Relaxed crystal structures

Y5Au2 (C2/c), relaxed in r2SCAN:
{"group": "C2/c", "cell": {"a": 16.733, "b": 6.761, "c": 7.051, "beta": 96}, "sites": [["Y", "4e", 0, 0.0535, 0.25], ["Y", "8f", 0.094, 0.3809, 0.9412], ["Y", "8f", 0.2216, 0.0558, 0.3036], ["Au", "8f", 0.1108, 0.2127, 0.5597]]}

Ba5Pt2Au2 (Cmce), relaxed in r2SCAN:
{"group": "Cmce", "cell": {"a": 16.53, "b": 8.584, "c": 8.559}, "sites": [["Ba", "4a", 0, 0, 0], ["Ba", "16g", 0.1319, 0.1669, 0.3362], ["Pt", "8f", 0, 0.1248, 0.6233], ["Au", "8d", 0.2017, 0, 0]]}

Ba5Au4 (Cmce), relaxed in r2SCAN:
{"group": "Cmce", "cell": {"a": 16.893, "b": 8.724, "c": 8.782}, "sites": [["Ba", "4a", 0, 0, 0], ["Ba", "16g", 0.1397, 0.1697, 0.3367], ["Au", "8f", 0, 0.1213, 0.6217], ["Au", "8d", 0.1984, 0, 0]]}

Ba5Au4 (Cmce), relaxed in PBEsol:
{"group": "Cmce", "cell": {"a": 16.615, "b": 8.554, "c": 8.592}, "sites": [["Ba", "4a", 0, 0, 0], ["Ba", "16g", 0.1396, 0.1708, 0.335], ["Au", "8f", 0, 0.1202, 0.6208], ["Au", "8d", 0.1996, 0, 0]]}

Ca3Au (Pnma), relaxed in r2SCAN:
{"group": "Pnma", "cell": {"a": 7.752, "b": 9.933, "c": 6.828}, "sites": [["Ca", "4c", 0.0383, 0.25, 0.1465], ["Ca", "8d", 0.1737, 0.0657, 0.6644], ["Au", "4c", 0.3782, 0.25, 0.9516]]}

Ca6AuGa (P21/m), relaxed in r2SCAN:
{"group": "P2_1/m", "cell": {"a": 8.053, "b": 9.823, "c": 6.716, "beta": 90.68}, "sites": [["Ca", "2e", 0.0388, 0.25, 0.1316], ["Ca", "2e", 0.5341, 0.25, 0.3628], ["Ca", "4f", 0.1761, 0.063, 0.6572], ["Ca", "4f", 0.6675, 0.0661, 0.8416], ["Au", "2e", 0.375, 0.25, 0.9515], ["Ga", "2e", 0.879, 0.25, 0.5506]]}

Ca6Au (P21/m), relaxed in r2SCAN:
{"group": "P2_1/m", "cell": {"a": 7.515, "b": 10.345, "c": 6.806, "beta": 89.59}, "sites": [["Ca", "2e", 0.042, 0.25, 0.1755], ["Ca", "2e", 0.5465, 0.25, 0.3552], ["Ca", "4f", 0.1773, 0.0753, 0.6808], ["Ca", "4f", 0.6756, 0.0631, 0.835], ["Au", "2e", 0.3836, 0.25, 0.9556]]}

Ba2AuCd5 (Cmcm), relaxed in r2SCAN:
{"group": "Cmcm", "cell": {"a": 4.962, "b": 18.082, "c": 10.318}, "sites": [["Ba", "4a", 0, 0, 0], ["Ba", "4c", 0, 0.1922, 0.25], ["Au", "4c", 0, 0.5593, 0.25], ["Cd", "4c", 0, 0.4035, 0.25], ["Cd", "8f", 0, 0.187, 0.6119], ["Cd", "8f", 0, 0.3479, 0.5196]]}

YPd4AuAl2 (I4/mmm), relaxed in r2SCAN:
{"group": "I4/mmm", "cell": {"a": 4.205, "c": 14.538}, "sites": [["Y", "2a", 0, 0, 0], ["Pd", "8g", 0, 0.5, 0.1453], ["Au", "2b", 0, 0, 0.5], ["Al", "4e", 0, 0, 0.2525]]}

Ba2AuCd5 (Amm2), relaxed in r2SCAN:
{"group": "Amm2", "cell": {"a": 4.874, "b": 6.338, "c": 14.807}, "sites": [["Ba", "2a", 0, 0, 0.3333], ["Ba", "2b", 0.5, 0, 0.755], ["Au", "2a", 0, 0, 0.9285], ["Cd", "4d", 0, 0.2607, 0.0978], ["Cd", "2b", 0.5, 0, 0.1479], ["Cd", "4e", 0.5, 0.2565, 0.9767]]}

Ca2AuCd5 (Amm2), no spin, relaxed in r2SCAN:
{"group": "Amm2", "cell": {"a": 4.739, "b": 6.152, "c": 13.169}, "sites": [["Ca", "2a", 0, 0, 0.3333], ["Ca", "2b", 0.5, 0, 0.7476], ["Au", "2a", 0, 0, 0.9073], ["Cd", "4d", 0, 0.2615, 0.1017], ["Cd", "2b", 0.5, 0, 0.1608], ["Cd", "4e", 0.5, 0.2586, 0.9642]]}
